Relaxed structures: amorphous Hf49Zr34Te17 oxide

A learned potential made each cell by melting and quenching, and DFT then relaxed it at 0 K.

A cell of the glass, with its volume free (Hf16O66Te6Zr11), relaxed in r2SCAN+rVV10:
99
Lattice="10.9439 0 0 0 10.9439 0 0 0 10.9439" pbc="T T T"
Zr 2.989 2.235 0.04
O 3.85 4.116 0.019
O 8.982 2.047 0.131
O 6.35 2.634 0.068
O 1.142 3.369 0.246
Hf 0.667 5.399 0.299
O 7.202 0.164 0.498
O 4.51 1.046 0.512
O 7.954 7.793 0.516
Zr 5.471 5.359 0.691
O 0.261 1.139 0.913
O 1.915 6.749 1.031
O 9.896 6.085 1.138
O 4.446 7.046 1.108
Hf 9.332 0.336 1.367
Hf 6.3 1.609 1.871
O 2.752 2.455 2.085
O 9.128 9.475 2.232
Zr 0.699 2.632 2.334
O 6.788 6.186 2.252
O 1.04 4.833 2.366
Te 7.769 8.163 2.417
O 4.597 4.648 2.514
Zr 2.959 5.923 2.494
O 9.769 3.554 2.633
O 7.965 0.981 2.819
O 6.961 3.235 2.932
Hf 10.012 5.493 3.181
O 4.914 1.321 3.3
O 10.486 1.264 3.362
O 8.963 7.215 3.482
Te 4.036 9.075 3.57
Hf 6.51 5.031 3.838
O 3.967 7.173 3.824
O 2.213 9.161 3.83
Zr 3.728 2.729 3.963
Hf 8.66 2.493 4.053
O 1.58 2.582 4.333
O 8.43 4.751 4.438
O 2.791 4.875 4.485
O 5.225 3.84 4.914
O 0.108 5.586 4.868
O 0.057 10.045 5.092
Hf 0.276 1.177 5.302
O 10.239 3.155 5.42
O 6 6.342 5.375
O 4.359 9.555 5.355
O 9.118 0.913 5.476
O 2.114 0.266 5.792
Hf 1.183 4.128 5.755
Zr 3.982 5.934 5.811
Te 9.546 9.085 5.923
Hf 1.816 9.196 5.936
O 3.786 2.182 6.087
O 7.676 3.024 6.121
O 6.344 0.776 6.31
O 2.847 7.489 6.253
Hf 9.067 4.595 6.535
O 8.632 6.601 6.467
O 7.054 8.707 6.54
Zr 5.629 2.785 6.694
O 0.109 8.187 6.683
O 1.087 2.314 6.965
O 2.585 4.948 7.101
Zr 5.492 9.943 7.059
Zr 8.186 1.007 7.27
Te 6.973 6.974 7.337
O 5.064 4.673 7.381
O 10.895 4.821 7.435
O 9.424 10.204 7.428
Hf 2.635 1.199 7.614
O 1.963 10.097 7.92
Te 0.983 6.39 8.12
O 4.915 8.361 8.167
O 4.461 0.276 8.332
O 8.166 4.87 8.364
O 6.651 2.23 8.539
O 9.326 2.212 8.479
O 7.076 10.604 8.592
O 3.69 2.635 8.895
Hf 3.735 4.648 8.916
O 8.04 7.689 8.968
O 2.246 7.873 9.303
O 1.822 5.24 9.452
O 1.623 1.208 9.554
O 10.732 6.745 9.621
O 4.892 6.119 9.728
Te 1.454 9.591 9.717
Hf 7.915 3.306 9.831
Hf 5.755 0.777 9.886
Zr 10.724 2.256 10.055
Zr 4.282 8.132 10.135
Hf 7.799 9.437 10.113
O 9.901 4.268 10.201
Hf 8.83 6.207 10.256
O 5.702 9.464 10.462
O 9.509 10.271 10.535
O 3.011 9.829 10.693
O 7.309 5.031 10.796

A cell of the glass, with its volume free (Hf17O68Te5Zr12), relaxed in r2SCAN+rVV10:
102
Lattice="11.0235 0 0 0 11.0235 0 0 0 11.0235" pbc="T T T"
Hf 10.688 10.917 0.063
O 5.852 6.484 0.334
O 3.349 8.573 0.447
O 10.159 8.943 0.412
Zr 5.526 1.311 0.525
O 7.361 2.053 0.544
O 3.237 5.431 0.543
Hf 5.405 8.649 0.575
O 1.194 4.008 0.738
Zr 2.737 10.643 0.726
O 10.417 1.701 1.014
Hf 3.073 3.269 0.991
O 0.973 6.98 1.029
O 7.446 8.45 1.272
O 5.469 10.459 1.277
O 7.827 4.945 1.431
Zr 8.837 2.857 1.684
O 0.911 10.336 1.706
O 3.681 1.325 1.791
O 5.025 3.859 1.992
Hf 4.613 5.859 1.994
Hf 0.102 8.443 2.177
O 10.221 4.284 2.306
Hf 1.078 5.326 2.313
O 5.051 7.89 2.496
O 2.577 3.903 2.87
O 2.903 6.489 2.935
O 9.424 9.183 2.949
O 3.383 10.121 2.932
O 5.87 1.62 3.08
O 9.029 1.278 3.18
O 10.509 6.72 3.178
Te 7.613 8.835 3.159
O 7.802 3.576 3.448
Hf 8.927 5.411 3.419
Te 4.184 0.685 3.718
Hf 3.41 8.218 3.733
O 1.074 2.009 3.839
O 7.685 7.05 3.775
O 5.433 5.624 3.891
O 1.369 8.371 3.868
Te 10.764 0.726 3.988
Hf 5.85 3.674 3.958
O 0.933 5.148 4.364
Zr 7.363 0.829 4.515
O 5.565 10.684 4.581
Hf 2.201 3.692 4.87
O 8.389 10.297 5.051
O 4.251 3.116 5.165
O 9.27 4.963 5.256
Hf 0.478 6.962 5.325
O 4.31 7.722 5.434
O 10.062 1.38 5.597
O 6.859 2.237 5.727
Hf 6.093 6.67 5.718
O 9.923 7.915 5.838
O 6.495 4.6 5.924
O 2.681 5.296 6.229
O 7.158 8.182 6.334
O 1.157 2.958 6.406
O 1.729 8.115 6.543
Zr 8.361 3.915 6.717
Hf 8.796 9.253 6.749
Zr 5.302 3.107 7.128
O 0.235 5.825 7.064
Hf 3.403 6.981 7.272
Zr 0.104 1.338 7.43
O 5.249 6.323 7.448
O 10.673 10.29 7.382
O 4.834 1.167 7.688
O 7.596 10.851 7.744
O 2.008 0.329 7.789
O 9.399 2.507 7.766
Hf 1.597 4.456 7.862
O 3.545 3.384 8.024
O 8.493 5.395 7.958
Hf 1.376 9.392 8.19
O 6.937 3.04 8.324
Te 5.814 10.538 8.38
Zr 10.082 6.41 8.624
O 9.085 8.313 8.574
O 1.272 2.662 8.816
O 3.14 8.388 8.758
O 2.715 5.84 8.853
Zr 3.106 1.609 9.058
O 0.638 7.718 9.258
Zr 8.259 1.74 9.432
O 0.158 4.862 9.427
O 10.445 1.182 9.473
O 6.383 0.725 9.733
O 6.398 9.029 9.861
O 4.007 0.073 10.183
O 1.337 10.189 10.158
Hf 0.111 3.011 10.449
Zr 2.259 7.094 10.384
Zr 8.421 8.818 10.401
O 4.372 2.684 10.54
O 9.114 3.385 10.516
O 8.654 6.594 10.457
O 8.706 10.812 10.465
Te 7.302 5.312 10.703
O 1.966 1.641 10.994

A cell of the glass, with its volume free (Hf16O66Te6Zr11), relaxed in r2SCAN+rVV10:
99
Lattice="10.8994 0 0 0 10.8994 0 0 0 10.8994" pbc="T T T"
O 10.23 8.28 0.191
O 1.972 10.602 0.175
Zr 7.816 0.97 0.62
O 7.713 7.542 0.668
O 3.578 1.54 0.857
O 0.688 2.245 1.213
Zr 0.827 7.342 1.223
O 2.551 5.927 1.318
O 9.991 0.07 1.463
Hf 8.786 9.027 1.599
Hf 1.321 4.11 1.753
O 4.646 7.344 1.83
Te 3.277 10.725 1.784
O 6.711 2.029 1.95
O 9.261 2.909 2.014
Hf 6.542 6.538 2.034
Hf 4.816 2.841 2.067
O 5.512 4.784 2.197
O 1.882 8.62 2.196
O 7.459 10.478 2.151
O 0.175 5.634 2.357
O 3.071 3.828 2.647
O 8.227 5.519 2.588
O 10.311 8.147 2.83
O 1.761 0.305 2.853
Hf 10.533 1.487 2.944
O 4.501 0.779 3.004
Hf 3.826 5.808 3.123
O 7.678 8.021 3.192
Te 7.959 3.467 3.319
Hf 6.523 0.611 3.775
Zr 9.644 6.283 3.803
O 0.568 3.024 3.889
Zr 1.023 9.4 3.861
O 8.478 1.61 3.998
O 5.597 2.581 4.016
O 5.637 6.677 4.032
O 2.517 6.651 4.304
O 5.556 9.61 4.29
O 10.549 10.867 4.317
O 9.201 4.309 4.534
O 4.424 4.631 4.822
O 2.84 9.368 4.773
O 8.012 10.115 4.945
Te 7.013 8.496 4.965
O 10.898 5.714 5.479
O 8.808 7.173 5.464
O 0.546 8.322 5.559
O 5.776 0.782 5.708
Zr 10.839 3.71 5.729
Zr 4.945 2.692 5.9
Te 5.581 5.716 5.91
Hf 4.218 10.345 5.876
Zr 2.478 7.577 6.071
Zr 9.574 0.154 6.192
O 3.4 1.302 6.214
O 6.993 3.159 6.152
O 9.534 2.325 6.518
O 4.394 7.039 6.484
O 0.58 0.565 6.769
O 1.697 3.506 6.835
Hf 10.298 7.201 6.821
O 5.492 9.389 7.14
O 4.654 4.468 7.165
O 9.632 9.247 7.255
O 2.82 9.265 7.334
O 7.963 0.623 7.577
O 1.396 6.591 7.562
Zr 1.937 1.619 7.666
Te 7.794 2.517 7.714
O 10.58 4.446 8.138
O 5.774 2.421 8.334
O 6.893 5.164 8.439
Zr 1.807 4.739 8.565
O 9.485 7.055 8.732
O 7.276 8.242 8.834
O 3.251 0.424 8.885
O 3.246 3.157 8.923
Te 6.012 9.632 8.903
Hf 5.135 4.53 9.181
O 0.751 2.111 9.314
Hf 9.459 9.022 9.287
Hf 2.321 9.497 9.269
O 0.312 10.093 9.286
O 3.472 5.714 9.368
Hf 7.757 6.328 9.767
O 4.418 8.79 9.768
Hf 4.484 1.722 9.873
Hf 10.128 3.648 9.89
O 9.294 1.799 10.312
O 2.022 7.842 10.405
O 6.105 0.773 10.549
O 0.928 4.563 10.583
O 8.763 4.858 10.572
O 5.785 6.113 10.593
O 8.338 10.041 10.575
Hf 0.258 0.748 10.739
O 5.074 3.399 10.883
Zr 3.882 7.016 10.891

A cell of the glass, with its volume free (Hf16O66Te6Zr11), relaxed in r2SCAN+rVV10:
99
Lattice="10.843 0 0 0 10.843 0 0 0 10.843" pbc="T T T"
O 6.941 5.245 0.047
O 8.61 7.074 0.075
O 4.385 0.189 0.239
O 4.218 5.95 0.28
Zr 5.516 9.26 0.311
Zr 10.647 2.851 0.417
Hf 5.216 4.141 0.397
O 9.764 4.807 0.622
O 6.341 2.167 0.693
Te 8.015 1.086 0.805
O 10.143 9.898 0.768
Te 2.809 7.132 0.936
O 0.226 7.179 1.27
O 1.139 3.91 1.478
O 8.929 2.524 1.58
Te 7.536 6.267 1.561
O 6.635 7.988 1.57
O 0.553 1.404 1.893
O 4.016 3.259 1.948
Hf 4.846 1.278 1.955
O 5.923 5.042 2.238
O 5.999 10.434 2.169
O 3.599 8.163 2.3
Zr 0.258 5.611 2.547
O 2.448 5.911 2.549
Zr 10.52 10.458 2.632
O 3.143 0.868 2.821
Hf 1.937 2.685 2.918
O 9.28 8.749 3.307
O 1.242 9.494 3.301
Zr 7.314 9.466 3.437
O 8.802 0.32 3.602
O 5.653 2.219 3.72
Hf 4.942 4.251 3.785
O 9.443 5.712 3.801
O 0.857 4.056 4.028
O 0.652 7.064 4.048
Hf 2.703 7.24 4.153
O 7.096 7.689 4.226
Hf 2.538 10.521 4.354
O 3.231 3.436 4.454
O 4.501 6.181 4.499
O 1.346 1.381 4.556
Hf 9.632 7.51 4.881
O 3.56 8.837 4.976
O 6.685 10.681 4.988
O 6.195 4.423 5.416
O 4.005 0.419 5.596
Zr 5.604 1.499 5.612
Hf 8.584 0.451 5.674
Te 9.13 4.481 5.666
Hf 6.139 6.697 5.651
Hf 1.963 4.382 5.778
O 10.438 10.535 5.807
O 8.313 6.225 5.977
O 2.181 6.365 5.999
O 8.483 9.055 6.258
O 7.359 1.992 6.428
O 10.784 4.964 6.441
O 1.945 10.208 6.415
Zr 0.912 1.18 6.517
O 9.884 2.056 6.51
O 10.802 7.785 6.616
O 5.708 8.429 6.655
O 3.797 4.487 6.876
Zr 3.942 9.625 6.949
O 1.748 2.926 7.211
O 8.254 4.13 7.44
Zr 6.093 4.037 7.512
O 4.793 2.357 7.551
O 5.994 6.104 7.598
Hf 10.235 9.455 7.586
O 5.595 10.703 7.715
O 8.524 0.145 7.781
Hf 1.399 6.953 7.87
O 3.274 7.882 7.918
Zr 7.144 9.291 8.043
Hf 8.722 2.189 8.253
O 0.391 0.351 8.452
O 3.21 0.322 8.613
Hf 3.157 3.63 8.562
O 2.459 5.521 8.908
O 6.875 2.591 9.002
Hf 4.593 6.739 9.036
O 0.81 8.662 9.033
O 8.952 8.719 8.963
O 4.982 4.664 9.21
Zr 5.298 1.195 9.328
O 10.038 3.538 9.292
O 10.719 6.363 9.306
O 6.087 8.109 9.426
Te 9.182 5.313 9.681
Te 1.761 0.255 9.827
O 1.504 2.115 10.035
O 6.73 10.565 10.042
O 9.141 1.371 10.162
O 4.113 2.67 10.169
O 3.861 8.303 10.471
Hf 10.268 8.183 10.579

A cell of the glass, with its volume free (Hf17O68Te5Zr12), relaxed in r2SCAN+rVV10:
102
Lattice="10.9693 0 0 0 10.9693 0 0 0 10.9693" pbc="T T T"
O 10.531 6.492 0.037
O 2.779 7.05 0.043
Zr 8.92 5.101 0.132
O 8.063 7.854 0.141
O 4.809 9.72 0.08
O 1.291 4.215 0.19
O 6.936 4.995 0.48
Hf 6.926 9.71 0.487
Hf 9.958 8.429 0.761
Hf 8.902 1.481 0.947
O 8.792 10.449 0.9
Hf 3.848 0.34 1.037
O 1.928 1.214 0.997
Hf 1.301 6.082 1.086
O 0.754 9.472 1.092
Hf 4.236 7.933 1.244
Te 5.339 4.518 1.416
O 5.912 0.164 1.679
Hf 1.102 2.924 1.817
O 6.093 8.554 2.047
O 3.197 9.612 2.013
O 3.054 3.52 2.135
O 4.875 6.172 2.133
O 10.069 2.506 2.232
O 9.185 5.086 2.209
O 0.128 7.415 2.243
O 7.391 2.057 2.524
O 8.705 8.639 2.509
O 0.873 4.877 2.682
O 2.59 7.1 2.679
O 4.19 1.19 2.987
Hf 1.499 8.916 3.025
Te 7.339 7.405 3.152
Te 6.091 0.918 3.454
O 6.82 4.591 3.499
O 10.935 10.298 3.51
Zr 8.606 3.565 3.6
O 1.397 2.169 3.743
Hf 3.352 2.838 3.993
Zr 10.74 6.019 3.997
O 8.96 6.987 4.366
O 9.185 1.575 4.534
Zr 9.573 9.023 4.453
O 5.361 2.504 4.632
O 3.921 4.674 4.641
Hf 3.316 6.633 4.624
O 0.319 8.019 4.601
O 2.926 8.754 4.621
O 7.249 8.75 4.589
Zr 0.169 0.954 4.811
O 9.884 4.452 4.951
O 5.306 6.79 4.991
Hf 5.934 4.604 5.317
O 1.427 5.813 5.344
O 7.739 3.415 5.606
O 3.025 2.138 5.878
O 1.515 10.823 5.897
O 9.565 10.365 5.958
O 6.633 0.864 6.221
O 7.239 5.902 6.296
Hf 8.433 1.52 6.405
Zr 6.398 7.936 6.357
O 3.025 7.127 6.629
Hf 2.752 9.261 6.572
O 10.916 1.882 6.661
Hf 4.893 1.835 6.772
O 10.206 6.325 6.772
O 4.983 9.191 6.843
Zr 8.796 4.885 6.867
O 5.512 3.64 7.071
Te 1.103 6.518 7.177
O 0.813 8.468 7.243
O 3.498 0.03 7.441
Hf 1.895 1.394 7.442
O 8.158 8.33 7.661
O 8.815 3.076 7.858
Zr 9.866 9.631 7.96
O 5.654 6.892 8.084
O 8.973 0.474 8.229
O 3.522 2.379 8.367
O 0.591 0.102 8.514
O 5.671 0.978 8.614
O 2.862 5.12 8.69
O 3.298 8.522 8.737
Zr 10.19 2.022 8.933
O 1.092 2.724 8.899
Zr 4.653 10.005 8.94
O 8.394 5.712 9.096
Hf 3.98 6.674 9.253
Hf 7.198 7.356 9.321
O 6.665 9.432 9.464
Te 6.126 2.34 9.804
Zr 2.843 3.545 9.815
O 10.373 9.21 9.867
O 2.997 10.935 10.068
Zr 1.048 10.725 10.517
O 9.131 3.169 10.594
O 5.411 7.286 10.58
O 7.244 1.142 10.697
O 4.367 4.77 10.714
O 10.546 1.137 10.78
O 4.608 2.091 10.925

A cell of the glass, with its volume free (Hf16O66Te6Zr11), relaxed in r2SCAN+rVV10:
99
Lattice="10.8859 0 0 0 10.8859 0 0 0 10.8859" pbc="T T T"
O 2.744 3.704 0.093
Hf 4.413 5.195 0.132
O 6.92 7.805 0.15
O 5.034 1.912 0.484
O 4.268 7.129 0.629
O 5.59 9.939 0.656
Hf 1.216 2.396 0.833
Hf 9.107 3.709 0.836
Zr 3.575 0.041 0.874
O 9.399 8.427 0.919
O 0.505 6.297 1.057
O 8.277 10.831 1.161
O 7.382 2.517 1.355
Hf 7.509 9.069 1.64
O 10.164 2.122 1.718
O 2.684 9.239 1.729
O 1.677 0.667 1.88
O 4.537 4.363 1.965
Hf 5.435 2.337 2.517
O 1.462 3.303 2.513
O 8.874 4.713 2.578
Zr 10.249 6.673 2.553
Zr 3.956 7.886 2.636
O 4.432 0.502 2.682
Zr 8.599 0.872 2.907
O 8.346 7.51 3.03
O 5.898 8.817 2.976
O 2.982 6.262 3.156
O 0.164 8.458 3.291
O 5.508 6.427 3.371
Zr 1.65 10.032 3.404
O 6.681 1.145 3.624
O 10.459 0.136 3.724
Hf 0.429 2.193 3.75
O 8.158 9.886 3.653
O 3.901 2.8 3.785
O 6.274 3.856 3.751
Te 4.336 4.944 3.815
O 0.051 5.518 4.015
O 3.444 9.268 4.112
O 9.301 2.437 4.232
Hf 6.883 7.497 4.407
Zr 5.378 10.41 4.382
O 1.872 0.948 4.469
Hf 8.113 4.06 4.471
Hf 9.754 9.171 4.773
O 7.638 5.856 5.289
O 1.251 3.382 5.368
Zr 3.064 2.231 5.524
O 5.472 8.521 5.516
O 0.993 9.425 5.54
O 4.363 0.687 5.664
Hf 0.485 5.207 5.844
O 10.392 7.299 5.839
O 8.117 8.293 5.919
O 6.682 10.684 6.052
O 9.467 4.381 6.189
O 2.062 6.602 6.318
O 7.077 3.155 6.372
O 5.098 6.003 6.408
O 9.576 10.259 6.542
O 4.476 3.148 6.685
Te 0.217 0.785 6.881
Hf 8.823 6.421 6.915
Zr 5.846 1.408 7.028
Te 1.168 8.167 6.989
Zr 4.683 7.811 7.156
O 2.136 1.48 7.308
O 2.99 8.976 7.444
Zr 5.63 4.532 7.595
Zr 7.826 9.733 7.568
O 7.752 1.003 7.922
O 10.299 2.119 7.939
Hf 8.468 2.965 7.899
O 10.58 5.781 7.94
O 7.661 5.014 8.134
O 5.858 9.072 8.313
O 0.734 10.511 8.295
O 8.168 7.57 8.4
O 4.653 0.708 8.452
Hf 2.831 0.021 8.644
O 6.285 2.798 8.824
O 4.126 4.35 9.036
O 5.339 6.664 9.01
Te 2.294 3.885 9.143
O 8.802 9.927 9.413
O 2.024 5.714 9.479
O 0.058 8.043 9.686
Hf 7.383 6.284 9.832
O 8.437 2.795 9.987
Hf 0.06 6.053 10.028
O 3.436 9.603 10.093
Hf 5.15 8.536 10.214
O 2.371 1.142 10.313
Te 6.777 1.685 10.409
Te 10.233 9.564 10.537
O 0.097 3.788 10.602
O 9.044 5.56 10.689
O 6.297 4.875 10.784
